Relaxed structures: VZnCd2In3

In VZnCd2In3, every V atom was replaced by Ti, Mn, Nb or Ta. Each began in the structure of VZnCd2In3, and the atoms and the lattice relaxed within its symmetry.

VZnCd2In3 (C2/m), relaxed in r2SCAN:
{"group": "C2/m", "cell": {"a": 10.062, "b": 5.946, "c": 5.969, "beta": 124.49}, "sites": [["Cd", "4f", 0.25, 0.25, 0.5], ["In", "2b", 0, 0.5, 0], ["In", "4e", 0.25, 0.25, 0], ["V", "2a", 0, 0, 0], ["Zn", "2c", 0, 0, 0.5]]}

VZnCd2In3 (C2/m), relaxed in r2SCAN+rVV10:
{"group": "C2/m", "cell": {"a": 10.016, "b": 5.918, "c": 5.932, "beta": 124.54}, "sites": [["Cd", "4f", 0.25, 0.25, 0.5], ["In", "2b", 0, 0.5, 0], ["In", "4e", 0.25, 0.25, 0], ["V", "2a", 0, 0, 0], ["Zn", "2c", 0, 0, 0.5]]}

VZnCd2In3 (C2/m), relaxed in HSE06:
{"group": "C2/m", "cell": {"a": 10.064, "b": 5.936, "c": 6.018, "beta": 124.44}, "sites": [["Cd", "4f", 0.25, 0.25, 0.5], ["In", "2b", 0, 0.5, 0], ["In", "4e", 0.25, 0.25, 0], ["V", "2a", 0, 0, 0], ["Zn", "2c", 0, 0, 0.5]]}

TiZnCd2In3 (C2/m), relaxed in PBEsol:
{"group": "C2/m", "cell": {"a": 10.139, "b": 5.967, "c": 6.002, "beta": 124.42}, "sites": [["Cd", "4f", 0.25, 0.25, 0.5], ["In", "2b", 0, 0.5, 0], ["In", "4e", 0.25, 0.25, 0], ["Ti", "2a", 0, 0, 0], ["Zn", "2c", 0, 0, 0.5]]}

TiZnCd2In3 (C2/m), relaxed in r2SCAN+rVV10:
{"group": "C2/m", "cell": {"a": 10.162, "b": 5.985, "c": 6.013, "beta": 124.26}, "sites": [["Cd", "4f", 0.25, 0.25, 0.5], ["In", "2b", 0, 0.5, 0], ["In", "4e", 0.25, 0.25, 0], ["Ti", "2a", 0, 0, 0], ["Zn", "2c", 0, 0, 0.5]]}

TiZnCd2In3 (C2/m), relaxed in HSE06:
{"group": "C2/m", "cell": {"a": 10.208, "b": 6.027, "c": 6.101, "beta": 124.15}, "sites": [["Cd", "4f", 0.25, 0.25, 0.5], ["In", "2b", 0, 0.5, 0], ["In", "4e", 0.25, 0.25, 0], ["Ti", "2a", 0, 0, 0], ["Zn", "2c", 0, 0, 0.5]]}

MnZnCd2In3 (C2/m), spin-polarized, unstable to distortion according to a learned potential, relaxed in PBEsol:
{"group": "C2/m", "cell": {"a": 10.159, "b": 6.04, "c": 5.959, "beta": 125.91}, "sites": [["Cd", "4e", 0.25, 0.25, 0], ["In", "2b", 0, 0.5, 0], ["In", "4f", 0.25, 0.25, 0.5], ["Mn", "2a", 0, 0, 0], ["Zn", "2c", 0, 0, 0.5]]}

MnZnCd2In3 (C2/m), spin-polarized, unstable to distortion according to a learned potential, relaxed in r2SCAN+rVV10:
{"group": "C2/m", "cell": {"a": 10.223, "b": 6.132, "c": 5.971, "beta": 125.44}, "sites": [["Cd", "4e", 0.25, 0.25, 0], ["In", "2b", 0, 0.5, 0], ["In", "4f", 0.25, 0.25, 0.5], ["Mn", "2a", 0, 0, 0], ["Zn", "2c", 0, 0, 0.5]]}

MnZnCd2In3 (C2/m), spin-polarized, unstable to distortion according to a learned potential, relaxed in HSE06:
{"group": "C2/m", "cell": {"a": 10.439, "b": 6.23, "c": 6.106, "beta": 124.99}, "sites": [["Cd", "4e", 0.25, 0.25, 0], ["In", "2b", 0, 0.5, 0], ["In", "4f", 0.25, 0.25, 0.5], ["Mn", "2a", 0, 0, 0], ["Zn", "2c", 0, 0, 0.5]]}

NbZnCd2In3 (C2/m), relaxed in PBEsol:
{"group": "C2/m", "cell": {"a": 10.146, "b": 5.965, "c": 5.962, "beta": 124.2}, "sites": [["Cd", "4f", 0.25, 0.25, 0.5], ["In", "2b", 0, 0.5, 0], ["In", "4e", 0.25, 0.25, 0], ["Nb", "2a", 0, 0, 0], ["Zn", "2c", 0, 0, 0.5]]}

NbZnCd2In3 (C2/m), relaxed in r2SCAN+rVV10:
{"group": "C2/m", "cell": {"a": 10.172, "b": 5.984, "c": 5.978, "beta": 124.09}, "sites": [["Cd", "4f", 0.25, 0.25, 0.5], ["In", "2b", 0, 0.5, 0], ["In", "4e", 0.25, 0.25, 0], ["Nb", "2a", 0, 0, 0], ["Zn", "2c", 0, 0, 0.5]]}

NbZnCd2In3 (C2/m), relaxed in HSE06:
{"group": "C2/m", "cell": {"a": 10.223, "b": 5.997, "c": 6.061, "beta": 123.94}, "sites": [["Cd", "4f", 0.25, 0.25, 0.5], ["In", "2b", 0, 0.5, 0], ["In", "4e", 0.25, 0.25, 0], ["Nb", "2a", 0, 0, 0], ["Zn", "2c", 0, 0, 0.5]]}

TaZnCd2In3 (C2/m), relaxed in PBEsol:
{"group": "C2/m", "cell": {"a": 10.138, "b": 5.965, "c": 5.944, "beta": 124.2}, "sites": [["Cd", "4f", 0.25, 0.25, 0.5], ["In", "2b", 0, 0.5, 0], ["In", "4e", 0.25, 0.25, 0], ["Ta", "2a", 0, 0, 0], ["Zn", "2c", 0, 0, 0.5]]}

TaZnCd2In3 (C2/m), relaxed in r2SCAN+rVV10:
{"group": "C2/m", "cell": {"a": 10.155, "b": 5.978, "c": 5.955, "beta": 124.08}, "sites": [["Cd", "4f", 0.25, 0.25, 0.5], ["In", "2b", 0, 0.5, 0], ["In", "4e", 0.25, 0.25, 0], ["Ta", "2a", 0, 0, 0], ["Zn", "2c", 0, 0, 0.5]]}

TaZnCd2In3 (C2/m), relaxed in HSE06:
{"group": "C2/m", "cell": {"a": 10.218, "b": 5.997, "c": 6.044, "beta": 123.93}, "sites": [["Cd", "4f", 0.25, 0.25, 0.5], ["In", "2b", 0, 0.5, 0], ["In", "4e", 0.25, 0.25, 0], ["Ta", "2a", 0, 0, 0], ["Zn", "2c", 0, 0, 0.5]]}

TaZnCd2In3 (C2/m), held on the lattice of VZnCd2In3, relaxed in r2SCAN:
{"group": "C2/m", "cell": {"a": 10.061, "b": 5.946, "c": 5.969, "beta": 124.48}, "sites": [["Cd", "4f", 0.25, 0.25, 0.5], ["In", "2b", 0, 0.5, 0], ["In", "4e", 0.25, 0.25, 0], ["Ta", "2a", 0, 0, 0], ["Zn", "2c", 0, 0, 0.5]]}

TaZnCd2In3 (C2/m), held on the lattice of VZnCd2In3, relaxed in PBEsol:
{"group": "C2/m", "cell": {"a": 9.997, "b": 5.901, "c": 5.92, "beta": 124.62}, "sites": [["Cd", "4f", 0.25, 0.25, 0.5], ["In", "2b", 0, 0.5, 0], ["In", "4e", 0.25, 0.25, 0], ["Ta", "2a", 0, 0, 0], ["Zn", "2c", 0, 0, 0.5]]}

TaZnCd2In3 (C2/m), held on the lattice of VZnCd2In3, relaxed in r2SCAN+rVV10:
{"group": "C2/m", "cell": {"a": 10.016, "b": 5.918, "c": 5.932, "beta": 124.54}, "sites": [["Cd", "4f", 0.25, 0.25, 0.5], ["In", "2b", 0, 0.5, 0], ["In", "4e", 0.25, 0.25, 0], ["Ta", "2a", 0, 0, 0], ["Zn", "2c", 0, 0, 0.5]]}

TaZnCd2In3 (C2/m), held on the lattice of VZnCd2In3, relaxed in HSE06:
{"group": "C2/m", "cell": {"a": 10.064, "b": 5.936, "c": 6.018, "beta": 124.44}, "sites": [["Cd", "4f", 0.25, 0.25, 0.5], ["In", "2b", 0, 0.5, 0], ["In", "4e", 0.25, 0.25, 0], ["Ta", "2a", 0, 0, 0], ["Zn", "2c", 0, 0, 0.5]]}
